Relaxed structures from a DFT study of interstitial H in amorphous In-Zn oxide (In:Zn = 2:1)

They can include metastable forms and reference structures, such as a clean host or a free molecule. Learned potentials proposed many of the starting structures, and made any amorphous part.

A periodic cell (HIn48O96Zn24, charge -1), relaxed in r2SCAN:
169
Lattice="13.0828 0 0 0 13.0828 0 0 0 13.0828" pbc="T T T"
In 8.384 7.644 0.087
Zn 9.712 3.714 0.18
O 5.019 11.392 0.243
O 10.537 1.912 0.493
O 0.166 7.865 0.523
O 6.169 7.867 0.451
O 0.349 2.923 0.613
O 5.416 1.137 0.665
O 11.144 4.977 0.831
O 3.304 8.893 0.776
O 3.069 3.209 0.872
O 8.027 12.916 0.877
O 8.149 9.638 0.965
O 0.363 11.101 1.036
O 2.315 0.128 1.107
In 6.1 9.925 1.126
O 8.153 2.906 1.226
O 10.391 7.836 1.238
O 10.681 10.779 1.186
O 5.451 5.282 1.307
Zn 4.222 12.819 1.468
Zn 1.774 1.889 1.581
O 1.265 5.34 1.731
O 8.214 6.134 1.728
In 3.398 5.087 1.962
In 6.948 1.112 2.128
In 12.761 4.02 2.285
In 7.103 4.326 2.294
Zn 0.469 7.148 2.312
Zn 1.758 11.77 2.316
Zn 10.049 1.801 2.394
In 10.257 6.075 2.425
In 5.807 7.169 2.424
In 9.685 9.457 2.503
In 11.963 11.612 2.484
O 3.421 10.938 2.679
In 3.043 8.878 2.95
O 3.805 6.953 2.984
O 10.965 3.409 3.072
O 5.955 9.237 3.099
O 5.178 0.003 3.24
O 11.116 0.244 3.306
O 12.337 5.986 3.347
O 0.885 2.298 3.377
O 6.117 2.69 3.428
O 1.048 8.602 3.431
O 8.617 10.953 3.638
O 8.566 1.178 3.659
O 3.57 4.027 3.748
O 0.486 11.994 3.8
O 6.325 5.802 3.891
O 11.352 9.944 3.909
O 8.907 8.18 4.068
O 8.432 4.213 4.188
H 10.054 6 4.224
Zn 4.745 1.497 4.423
In 4.552 11.337 4.356
In 12.854 0.834 4.481
Zn 0.192 9.963 4.461
In 9.496 12.549 4.559
Zn 2.173 3.101 4.668
In 8.133 6.303 4.761
In 7.4 9.665 4.758
In 10.321 3.7 5.007
In 4.918 4.774 5.05
O 3.634 9.339 5.028
In 7.502 2.447 5.073
In 12.954 6.107 5.312
Zn 10.432 8.894 5.332
O 11.513 2.035 5.609
O 6.077 10.986 5.702
O 3.161 12.014 5.728
O 3.47 2.092 5.819
O 1.144 4.307 5.785
O 6.695 7.88 5.801
O 6.063 1.198 5.955
In 4.657 7.954 6.206
O 6.315 3.924 6.333
O 11.575 4.775 6.29
O 11.561 7.658 6.292
O 0.499 10.317 6.34
O 10.953 12.285 6.284
O 0.639 0.772 6.446
O 4.028 6.009 6.418
O 8.454 12.857 6.396
O 9.044 2.78 6.524
O 1.22 7.059 6.501
O 8.924 9.59 6.458
O 8.674 6.038 6.743
In 2.59 10.268 6.763
In 12.885 3.047 6.933
In 2.66 0.458 6.994
Zn 12.749 12.033 7.017
In 6.399 12.535 7.072
In 10.175 1.083 7.21
Zn 0.037 8.493 7.182
In 2.237 5.46 7.444
In 8.026 7.98 7.528
In 5.229 2.45 7.559
In 10.789 6.153 7.74
In 9.331 11.293 7.683
In 7.981 4.254 7.798
O 3.705 8.843 7.781
O 4.638 0.393 8.095
O 11.651 2.05 8.408
O 3.917 3.837 8.496
O 1.009 3.888 8.471
O 2.482 11.563 8.452
O 7.003 2.596 8.708
O 7.322 11.508 8.672
O 9.911 4.489 8.802
O 6.456 8.38 8.783
O 0.771 8.992 8.842
O 9.476 7.321 8.911
O 12.476 6.176 8.964
O 12.701 12.207 8.986
O 9.759 13.019 8.95
O 2.011 1.073 9.059
O 10.317 10.179 9.118
Zn 2.427 2.884 9.355
O 2.607 6.348 9.385
In 13.056 1.113 9.723
O 7.354 5.219 9.692
In 3.784 8.207 9.733
In 1.058 10.759 9.833
Zn 10.586 3.059 9.914
Zn 12.933 4.574 9.942
In 3.553 12.783 9.86
Zn 6.852 7.015 10.178
In 0.663 7.385 10.165
In 6.735 10.038 10.151
Zn 8.274 12.906 10.233
In 4.074 4.968 10.319
Zn 9.208 5.463 10.4
In 11.088 11.652 10.416
In 10.04 8.53 10.467
O 4.694 9.94 10.577
In 7.186 3.163 10.715
O 12.293 2.965 10.804
O 5.009 6.781 10.821
O 4.615 0.741 11.215
O 2.728 3.499 11.168
O 12.024 8.104 11.231
O 7.846 8.419 11.168
O 2.222 8.617 11.193
O 9.226 3.593 11.336
O 2.39 11.679 11.323
O 7.517 1.229 11.389
O 12.822 10.906 11.424
O 7.328 11.513 11.497
O 5.456 3.907 11.576
O 0.338 5.641 11.587
O 0.023 0.574 11.699
O 9.89 12.771 11.672
O 9.737 6.609 11.83
O 10.246 9.996 11.887
In 3.518 10.22 12.288
Zn 6.157 12.99 12.261
In 4.29 2.395 12.46
Zn 12.161 1.97 12.572
In 11.746 6.548 12.64
Zn 0.939 12.286 12.614
Zn 8.966 1.139 12.719
In 1.596 4.397 12.741
Zn 5.031 6.394 12.761
O 3.105 5.976 12.908
In 12.131 9.642 12.932
In 8.976 11.304 12.937
Zn 2.074 7.643 12.967

A periodic cell (HIn48O96Zn24, charge -1), relaxed in HSE06:
169
Lattice="13.0828 0 0 0 13.0828 0 0 0 13.0828" pbc="T T T"
In 8.382 7.652 0.093
Zn 9.7 3.715 0.183
O 5.021 11.37 0.259
O 10.538 1.92 0.473
O 0.129 7.871 0.531
O 6.168 7.868 0.464
O 0.358 2.952 0.607
O 5.431 1.139 0.656
O 11.131 4.997 0.846
O 3.273 8.924 0.775
O 3.084 3.221 0.863
O 8.049 12.923 0.874
O 8.141 9.647 0.965
O 0.336 11.117 1.025
O 2.328 0.137 1.12
In 6.101 9.913 1.135
O 8.148 2.923 1.238
O 10.672 10.774 1.195
O 5.452 5.283 1.322
O 10.355 7.846 1.255
Zn 4.234 12.822 1.467
Zn 1.78 1.904 1.576
O 8.203 6.138 1.726
O 1.269 5.338 1.751
In 3.402 5.097 1.974
In 6.967 1.128 2.109
In 12.758 4.035 2.275
In 7.103 4.334 2.301
Zn 0.459 7.157 2.323
Zn 1.752 11.769 2.296
Zn 10.071 1.782 2.385
In 10.24 6.098 2.419
In 5.821 7.162 2.429
In 9.674 9.464 2.509
In 11.954 11.6 2.489
O 3.406 10.929 2.713
O 3.822 6.971 2.967
In 3.056 8.879 2.961
O 11.002 3.37 3.083
O 5.978 9.221 3.095
O 5.179 13.08 3.24
O 11.116 0.225 3.319
O 0.893 2.298 3.375
O 6.141 2.682 3.42
O 12.333 5.986 3.355
O 1.068 8.613 3.421
O 8.569 1.175 3.657
O 8.632 10.939 3.668
O 3.588 4.06 3.765
O 0.476 12 3.783
O 6.338 5.809 3.904
O 11.361 9.932 3.9
O 8.901 8.176 4.078
O 8.447 4.217 4.197
H 10.062 5.992 4.208
Zn 4.771 1.498 4.421
In 4.545 11.348 4.362
In 12.86 0.843 4.466
Zn 0.205 9.971 4.455
In 9.487 12.553 4.563
Zn 2.18 3.118 4.662
In 8.141 6.301 4.769
In 7.396 9.66 4.767
In 10.33 3.681 4.996
In 7.51 2.451 5.066
In 4.928 4.799 5.068
O 3.65 9.337 5.052
In 12.928 6.091 5.316
Zn 10.43 8.894 5.33
O 11.532 2.034 5.613
O 6.085 11.005 5.68
O 3.469 2.079 5.795
O 1.128 4.301 5.785
O 6.689 7.894 5.821
O 3.194 12.009 5.765
O 6.081 1.207 5.967
In 4.663 7.965 6.235
O 6.316 3.923 6.329
O 11.557 4.771 6.287
O 11.553 7.649 6.298
O 0.527 10.31 6.34
O 10.941 12.284 6.292
O 0.649 0.743 6.421
O 4.019 6.024 6.421
O 8.451 12.846 6.393
O 9.051 2.767 6.512
O 1.197 7.039 6.485
O 8.924 9.593 6.467
O 8.666 6.044 6.746
In 2.609 10.277 6.781
In 12.876 3.058 6.933
In 2.666 0.476 6.976
Zn 12.753 12.034 7.006
In 6.396 12.533 7.062
In 10.182 1.075 7.203
Zn 0.05 8.489 7.172
In 2.221 5.476 7.434
In 8.047 7.983 7.529
In 5.254 2.446 7.563
In 9.314 11.3 7.684
In 7.994 4.257 7.791
In 10.797 6.154 7.75
O 3.699 8.838 7.805
O 4.629 0.407 8.093
O 11.661 2.039 8.393
O 3.942 3.806 8.499
O 1.016 3.896 8.451
O 2.481 11.559 8.472
O 7.018 2.615 8.702
O 7.301 11.515 8.668
O 9.911 4.494 8.794
O 6.495 8.393 8.781
O 9.493 7.326 8.91
O 0.741 8.991 8.855
O 9.752 13.023 8.933
O 1.991 1.085 9.043
O 12.478 6.171 8.971
O 12.691 12.198 8.989
O 10.259 10.187 9.141
Zn 2.424 2.895 9.352
O 2.611 6.327 9.37
In 13.042 1.1 9.714
O 7.36 5.224 9.682
In 3.756 8.18 9.75
In 1.05 10.755 9.826
Zn 10.585 3.065 9.903
In 3.515 12.815 9.853
Zn 12.968 4.574 9.95
Zn 6.837 7.019 10.17
In 0.637 7.39 10.17
In 6.732 10.032 10.153
Zn 8.266 12.892 10.221
In 4.094 4.945 10.292
Zn 9.201 5.466 10.4
In 11.082 11.633 10.407
In 10.025 8.527 10.48
O 4.711 9.862 10.611
In 7.198 3.16 10.703
O 12.291 2.96 10.778
O 4.997 6.752 10.815
O 4.575 0.729 11.229
O 2.731 3.525 11.166
O 12.005 8.095 11.235
O 7.845 8.412 11.177
O 2.203 8.588 11.185
O 9.219 3.596 11.33
O 2.391 11.655 11.314
O 7.52 1.228 11.37
O 12.809 10.893 11.41
O 5.461 3.874 11.547
O 7.321 11.504 11.492
O 0.338 5.646 11.603
O 0.024 0.579 11.684
O 9.884 12.741 11.653
O 9.732 6.608 11.843
O 10.243 9.983 11.901
Zn 6.155 12.997 12.245
In 3.531 10.218 12.284
In 4.298 2.397 12.46
Zn 12.18 1.992 12.56
In 11.74 6.549 12.64
Zn 0.928 12.277 12.592
Zn 8.981 1.12 12.695
In 1.617 4.419 12.751
Zn 5.011 6.414 12.772
In 12.12 9.649 12.929
In 8.972 11.298 12.932
O 3.096 5.997 12.953
Zn 2.054 7.663 12.978

A periodic cell (HIn48O96Zn24, charge -1), relaxed in r2SCAN:
169
Lattice="13.0828 0 0 0 13.0828 0 0 0 13.0828" pbc="T T T"
In 8.301 7.737 0.034
Zn 9.662 3.712 0.155
O 5.019 11.414 0.187
O 10.496 1.915 0.437
O 6.03 8.027 0.432
O 5.449 1.155 0.63
O 0.317 2.894 0.591
O 0.065 7.856 0.643
O 3.115 8.918 0.849
O 3.05 3.236 0.878
O 10.997 4.971 0.899
O 8.154 12.991 0.934
O 8.133 9.708 0.985
O 0.429 11.075 0.995
O 2.352 0.142 1.068
O 8.071 2.994 1.169
O 10.324 7.836 1.165
In 6.076 10.025 1.218
O 10.746 10.803 1.226
O 5.368 5.359 1.27
Zn 4.25 12.839 1.445
Zn 1.768 1.887 1.593
O 8.012 6.323 1.647
O 1.167 5.29 1.794
In 3.333 5.142 1.98
In 6.968 1.203 2.085
In 12.631 3.983 2.232
In 7.051 4.434 2.193
Zn 10.09 1.55 2.306
Zn 0.246 6.984 2.344
Zn 1.872 11.746 2.309
In 5.805 7.212 2.398
In 10.038 6.167 2.467
In 9.737 9.437 2.47
O 3.621 10.926 2.596
In 12.117 11.515 2.571
O 3.805 7.01 3.009
In 2.832 8.848 3.02
O 6.099 9.215 3.148
O 5.194 0.109 3.228
O 11.161 2.929 3.153
H 1.314 10.009 3.195
O 11.071 0.092 3.319
O 0.941 2.406 3.345
O 11.97 5.808 3.413
O 6.265 2.805 3.486
O 8.559 1.151 3.634
O 3.633 3.976 3.693
O 8.708 10.831 3.708
O 0.597 12.333 3.662
O 9.009 4.821 3.842
O 6.336 5.767 3.856
O 11.48 9.826 3.868
O 0.922 7.726 3.957
O 9.245 7.879 3.973
In 4.561 11.39 4.337
In 12.807 0.997 4.363
Zn 4.723 1.565 4.403
Zn 0.268 9.537 4.464
In 9.502 12.515 4.565
Zn 2.187 3.148 4.65
In 7.391 9.696 4.809
In 10.465 3.734 4.915
In 8.02 6.389 4.852
In 4.943 4.73 5.022
O 3.616 9.346 5.011
In 7.529 2.283 5.118
In 0.014 6.194 5.25
Zn 10.5 8.844 5.307
O 11.518 2.026 5.675
O 6.08 11.038 5.688
O 3.213 12.037 5.747
O 3.494 2.158 5.841
O 1.203 4.328 5.805
O 6.706 7.912 5.798
O 6.005 1.185 5.957
In 4.615 7.934 6.173
O 6.399 3.914 6.262
O 11.655 4.81 6.258
O 11.61 7.667 6.328
O 0.519 10.267 6.275
O 10.909 12.233 6.302
O 0.635 0.789 6.403
O 9.073 2.879 6.372
O 4.077 5.974 6.406
O 8.947 9.563 6.4
O 8.425 12.943 6.365
O 1.223 7.004 6.72
O 8.687 6.072 6.755
In 2.598 10.286 6.752
In 12.908 3.077 6.944
Zn 12.77 12.042 6.908
In 2.638 0.491 6.973
In 6.356 12.549 7.104
In 10.189 1.103 7.182
Zn 0.067 8.485 7.248
In 5.208 2.478 7.544
In 2.286 5.41 7.491
In 8.08 8.009 7.578
In 9.327 11.307 7.648
In 10.844 6.143 7.718
In 7.997 4.27 7.763
O 3.727 8.856 7.771
O 4.621 0.419 8.111
O 11.63 2.069 8.406
O 2.461 11.577 8.433
O 0.991 3.89 8.515
O 3.9 3.856 8.499
O 7.016 2.599 8.648
O 7.317 11.495 8.645
O 9.905 4.481 8.757
O 6.474 8.402 8.767
O 9.522 7.305 8.923
O 0.783 8.998 8.904
O 12.671 12.206 8.92
O 9.733 13.034 8.91
O 1.995 1.084 9.046
O 12.403 6.179 9.087
O 10.245 10.171 9.112
Zn 2.413 2.885 9.39
O 2.601 6.337 9.435
In 13.032 1.103 9.694
O 7.338 5.232 9.65
In 3.718 8.217 9.734
In 1.03 10.801 9.82
Zn 10.571 3.065 9.9
In 3.516 12.788 9.856
Zn 12.912 4.572 9.999
Zn 6.811 7.017 10.159
In 0.635 7.38 10.219
In 6.702 10.051 10.165
Zn 8.266 12.894 10.206
In 4.069 4.98 10.348
Zn 9.203 5.484 10.352
In 11.066 11.646 10.375
In 10.047 8.526 10.488
O 4.662 9.922 10.592
In 7.173 3.17 10.667
O 12.266 2.949 10.804
O 4.984 6.808 10.833
O 7.816 8.433 11.139
O 4.568 0.768 11.203
O 2.707 3.525 11.186
O 2.199 8.586 11.248
O 7.486 1.228 11.339
O 9.201 3.598 11.298
O 12.017 8.126 11.304
O 2.386 11.658 11.314
O 12.782 10.928 11.392
O 5.446 3.878 11.539
O 7.329 11.54 11.49
O 9.887 12.78 11.631
O 0.051 0.571 11.668
O 0.273 5.648 11.667
O 9.687 6.622 11.808
O 10.217 10.01 11.899
Zn 6.102 12.996 12.185
In 3.484 10.184 12.325
Zn 12.146 1.935 12.546
In 4.262 2.412 12.467
Zn 8.949 1.156 12.63
Zn 0.968 12.311 12.627
In 11.648 6.557 12.699
In 1.553 4.388 12.767
Zn 4.89 6.57 12.784
In 12.13 9.685 12.933
O 3.012 6.013 12.972
Zn 1.938 7.653 13.031
In 9.002 11.348 12.961

A periodic cell (HIn48O96Zn24, charge -1), relaxed in HSE06:
169
Lattice="13.0828 0 0 0 13.0828 0 0 0 13.0828" pbc="T T T"
In 8.31 7.725 0.045
Zn 9.657 3.705 0.156
O 5.028 11.389 0.209
O 10.496 1.911 0.426
O 6.04 8.008 0.448
O 5.453 1.159 0.63
O 0.324 2.915 0.583
O 0.049 7.861 0.652
O 3.109 8.954 0.838
O 3.063 3.245 0.868
O 10.999 4.979 0.891
O 8.14 12.981 0.911
O 8.138 9.701 0.978
O 0.396 11.096 0.989
O 2.358 0.151 1.073
O 8.065 3.005 1.183
O 10.305 7.823 1.189
In 6.092 10.001 1.208
O 10.736 10.792 1.235
O 5.364 5.358 1.292
Zn 4.257 12.835 1.445
Zn 1.773 1.902 1.587
O 8.021 6.298 1.639
O 1.168 5.275 1.813
In 3.331 5.151 1.994
In 6.98 1.209 2.069
In 12.627 3.982 2.225
In 7.043 4.437 2.195
Zn 10.11 1.55 2.309
Zn 1.854 11.755 2.293
Zn 0.245 6.974 2.353
In 5.801 7.208 2.406
In 10.037 6.147 2.464
In 9.733 9.431 2.473
O 3.601 10.937 2.627
In 12.1 11.51 2.575
O 3.801 7.037 2.984
In 2.853 8.873 3.019
O 11.138 2.965 3.138
O 6.118 9.205 3.134
H 1.31 9.963 3.148
O 5.196 0.11 3.23
O 11.079 0.092 3.337
O 0.935 2.388 3.351
O 11.963 5.797 3.414
O 6.286 2.799 3.485
O 8.553 1.135 3.625
O 3.642 4.012 3.714
O 8.721 10.818 3.723
O 0.58 12.305 3.663
O 9.024 4.848 3.867
O 6.345 5.777 3.865
O 11.483 9.826 3.867
O 0.902 7.71 3.974
O 9.228 7.894 3.981
In 4.554 11.413 4.341
In 12.835 0.971 4.384
Zn 4.746 1.578 4.399
Zn 0.273 9.527 4.463
Zn 2.186 3.163 4.646
In 9.498 12.511 4.559
In 7.386 9.699 4.807
In 10.472 3.739 4.912
In 8.024 6.406 4.856
In 4.956 4.753 5.036
O 3.62 9.344 5.028
In 7.535 2.268 5.113
In 13.078 6.2 5.251
Zn 10.491 8.85 5.308
O 11.553 2.045 5.665
O 6.085 11.056 5.663
O 3.49 2.144 5.823
O 1.189 4.33 5.805
O 6.7 7.929 5.803
O 3.244 12.032 5.784
O 6.018 1.188 5.97
In 4.621 7.949 6.193
O 9.08 2.867 6.348
O 6.395 3.905 6.259
O 11.64 4.824 6.259
O 11.596 7.67 6.339
O 0.547 10.253 6.28
O 10.906 12.239 6.303
O 0.646 0.736 6.393
O 4.072 5.993 6.398
O 8.938 9.575 6.41
O 8.429 12.935 6.351
O 1.194 6.983 6.729
O 8.663 6.083 6.761
In 2.615 10.294 6.767
In 12.889 3.12 6.947
Zn 12.776 12.027 6.909
In 2.644 0.503 6.961
In 6.355 12.544 7.093
In 10.21 1.098 7.162
Zn 0.074 8.485 7.248
In 5.223 2.472 7.545
In 2.281 5.422 7.483
In 8.095 8.019 7.577
In 10.851 6.155 7.732
In 9.317 11.322 7.652
In 8.001 4.277 7.754
O 3.72 8.85 7.789
O 4.616 0.43 8.11
O 11.643 2.065 8.384
O 3.914 3.836 8.492
O 0.995 3.903 8.501
O 2.464 11.573 8.453
O 7.02 2.625 8.642
O 7.3 11.505 8.638
O 9.902 4.488 8.744
O 6.509 8.414 8.77
O 9.535 7.322 8.919
O 0.745 9.001 8.924
O 12.664 12.196 8.93
O 9.726 13.051 8.886
O 1.98 1.096 9.035
O 12.396 6.177 9.107
O 10.194 10.187 9.136
Zn 2.407 2.897 9.386
O 2.619 6.32 9.42
O 7.345 5.237 9.644
In 13.021 1.093 9.679
In 3.705 8.191 9.747
In 1.03 10.798 9.82
Zn 10.568 3.07 9.882
In 3.489 12.819 9.852
Zn 12.942 4.575 10.012
Zn 6.802 7.022 10.158
In 0.612 7.389 10.227
In 6.706 10.043 10.167
Zn 8.264 12.886 10.192
In 4.086 4.96 10.32
Zn 9.199 5.484 10.353
In 11.07 11.629 10.377
In 10.036 8.526 10.501
O 4.683 9.855 10.618
In 7.185 3.168 10.656
O 12.261 2.942 10.776
O 4.978 6.777 10.832
O 4.539 0.753 11.221
O 2.712 3.547 11.184
O 7.816 8.425 11.156
O 2.19 8.561 11.237
O 7.492 1.229 11.322
O 9.196 3.599 11.29
O 12.005 8.123 11.317
O 2.393 11.64 11.307
O 12.78 10.915 11.384
O 5.448 3.849 11.51
O 7.323 11.53 11.48
O 0.04 0.569 11.648
O 9.878 12.75 11.611
O 0.278 5.653 11.682
O 9.691 6.626 11.812
O 10.224 10.002 11.911
Zn 6.111 13.003 12.184
In 3.503 10.186 12.315
Zn 12.159 1.954 12.531
In 4.27 2.413 12.466
Zn 8.96 1.131 12.616
Zn 0.963 12.309 12.608
In 11.647 6.563 12.704
In 1.572 4.406 12.776
Zn 4.88 6.568 12.791
In 12.127 9.693 12.935
O 3.004 6.029 13.018
Zn 1.934 7.676 13.041
In 8.996 11.334 12.95

A periodic cell (HIn48O96Zn24, charge -1), relaxed in r2SCAN:
169
Lattice="13.0828 0 0 0 13.0828 0 0 0 13.0828" pbc="T T T"
O 3.039 6.031 0.01
Zn 2.075 7.741 0.055
Zn 9.687 3.761 0.19
O 5.054 11.439 0.214
O 10.506 1.921 0.439
O 6.092 7.882 0.394
O 0.148 7.872 0.632
O 5.461 1.197 0.653
O 0.364 3.033 0.673
O 8.011 12.979 0.691
O 8.091 9.682 0.838
O 3.058 3.236 0.904
O 11.055 5.002 0.944
O 3.373 8.98 0.887
O 10.705 10.803 1.044
O 0.454 11.045 1.01
O 2.329 0.131 1.11
O 10.354 7.882 1.064
In 5.992 9.887 1.138
O 8.125 2.96 1.158
O 5.443 5.227 1.319
Zn 4.26 12.88 1.456
Zn 1.781 1.902 1.621
O 8.076 6.265 1.591
O 1.258 5.383 1.994
In 7.007 1.187 2.07
In 3.409 5.08 2.058
Zn 10.167 1.651 2.325
In 12.705 4.114 2.33
In 7.176 4.37 2.298
Zn 1.866 11.713 2.32
In 5.925 7.11 2.382
Zn 0.445 7.194 2.447
In 9.678 9.459 2.363
In 12.047 11.529 2.421
In 10.091 6.236 2.457
O 3.543 10.939 2.793
O 3.935 6.913 3.068
O 6.08 9.151 3.077
O 5.134 0.176 3.229
O 11.211 3.046 3.172
In 3.22 8.864 3.163
O 11.172 0.121 3.279
O 0.97 2.259 3.403
O 12.104 6.06 3.423
O 8.644 1.089 3.522
O 6.398 2.726 3.525
O 1.178 8.597 3.532
O 8.644 10.878 3.558
O 11.43 9.896 3.749
O 3.731 3.86 3.764
O 9.088 4.875 3.818
O 9.325 7.834 3.819
O 0.541 11.974 3.769
O 6.436 5.72 3.887
In 12.876 0.845 4.439
Zn 4.709 1.744 4.36
Zn 0.258 9.989 4.467
In 4.572 11.581 4.476
In 9.567 12.458 4.509
Zn 2.175 3.136 4.694
In 7.338 9.778 4.754
In 8.097 6.447 4.863
In 10.366 3.636 4.952
In 4.949 4.862 5.071
In 7.546 1.985 5.192
Zn 10.573 8.779 5.153
O 3.843 9.367 5.194
In 12.921 6.077 5.359
O 11.469 1.92 5.673
O 6.761 7.971 5.707
O 6.179 11.197 5.71
O 3.03 12.052 5.725
O 1.096 4.286 5.793
O 3.415 2.149 5.875
O 5.878 1.095 5.97
O 8.467 0.086 6.19
O 9.039 9.484 6.151
O 6.305 3.877 6.292
O 11.54 4.727 6.308
O 11.568 7.609 6.303
O 10.897 12.122 6.305
O 9.011 2.861 6.385
O 3.997 6.055 6.41
O 0.475 10.288 6.367
O 0.58 0.753 6.459
O 1.161 7.02 6.581
In 4.792 7.972 6.565
O 8.637 6.061 6.771
In 2.583 10.287 6.765
In 2.596 0.5 7.023
In 12.815 2.994 6.973
Zn 12.754 12.016 7.016
In 10.137 0.973 7.207
Zn 13.08 8.483 7.264
In 6.488 12.593 7.316
In 5.128 2.48 7.506
In 2.233 5.445 7.458
In 7.926 8.141 7.596
In 9.522 10.951 7.598
In 7.924 4.246 7.725
In 10.71 6.145 7.723
O 3.506 8.859 7.896
O 4.421 0.557 8.169
O 6.01 7.792 8.447
O 7.731 10.115 8.431
O 11.491 1.962 8.475
O 0.875 3.924 8.487
O 3.787 3.876 8.466
O 2.416 11.615 8.46
O 6.961 2.552 8.636
O 9.852 4.461 8.768
O 9.365 7.294 8.895
O 0.736 8.971 8.928
O 10.777 9.926 8.892
O 9.572 12.698 8.893
O 12.648 12.245 8.983
O 12.289 6.259 9.11
O 1.85 1.118 9.171
Zn 2.3 2.927 9.377
O 2.522 6.326 9.439
O 7.324 5.125 9.672
In 12.942 1.097 9.836
In 3.744 8.158 9.795
In 1.019 10.775 9.826
Zn 7.812 13.012 9.765
Zn 10.513 3.062 9.914
In 3.447 12.88 9.895
Zn 12.835 4.633 9.977
Zn 6.687 6.883 10.051
In 0.646 7.38 10.248
In 6.753 9.958 10.236
In 11.019 11.521 10.245
In 4.031 4.935 10.293
Zn 9.165 5.469 10.353
In 10.131 8.462 10.364
In 7.147 3.169 10.646
O 4.742 9.848 10.634
O 12.242 2.988 10.805
O 4.923 6.713 10.895
O 7.722 8.27 11.027
O 7.555 1.217 11.224
O 2.674 3.527 11.2
O 4.582 0.741 11.273
O 9.195 3.575 11.349
O 12.02 8.155 11.338
O 2.221 8.611 11.303
O 7.398 11.635 11.27
O 2.362 11.678 11.336
O 12.757 10.962 11.406
O 5.42 3.879 11.537
O 10.078 10.088 11.634
O 0.271 5.651 11.665
O 9.738 6.617 11.761
O 10.251 12.874 11.752
O 12.948 0.588 11.852
H 11.105 0.011 12.179
Zn 6.184 13.024 12.239
In 3.514 10.231 12.305
In 4.262 2.416 12.48
Zn 8.937 1.244 12.57
Zn 12.187 2.175 12.618
Zn 0.951 12.324 12.635
In 11.686 6.579 12.731
In 1.609 4.47 12.794
Zn 4.976 6.352 12.805
In 8.934 11.341 12.84
In 12.151 9.656 12.898
In 8.293 7.664 13.028
